Relaxed surfaces of CeNBr (P4/nmm)

Miller indices refer to the conventional cell with roughly a = 3.9 Å, c = 8.9 Å. A slab's termination, or an adsorbate's site, needn't be the most stable one. Unless it was free, the lattice is the bulk crystal's, which may come from another functional.

A (001) slab (4 Br, 4 Ce and 4 N atoms), relaxed in r2SCAN+rVV10:
12
Lattice="3.9319 0 0 0 3.9319 0 0 0 29.1367" pbc="T T F"
Br 2.949 2.949 7.739
Ce 0.983 0.983 9.43
N 2.949 0.983 10.572
N 0.983 2.949 10.572
Ce 2.949 2.949 11.716
Br 0.983 0.983 13.362
Br 2.949 2.949 15.775
Ce 0.983 0.983 17.421
N 2.949 0.983 18.565
N 0.983 2.949 18.565
Ce 2.949 2.949 19.707
Br 0.983 0.983 21.398
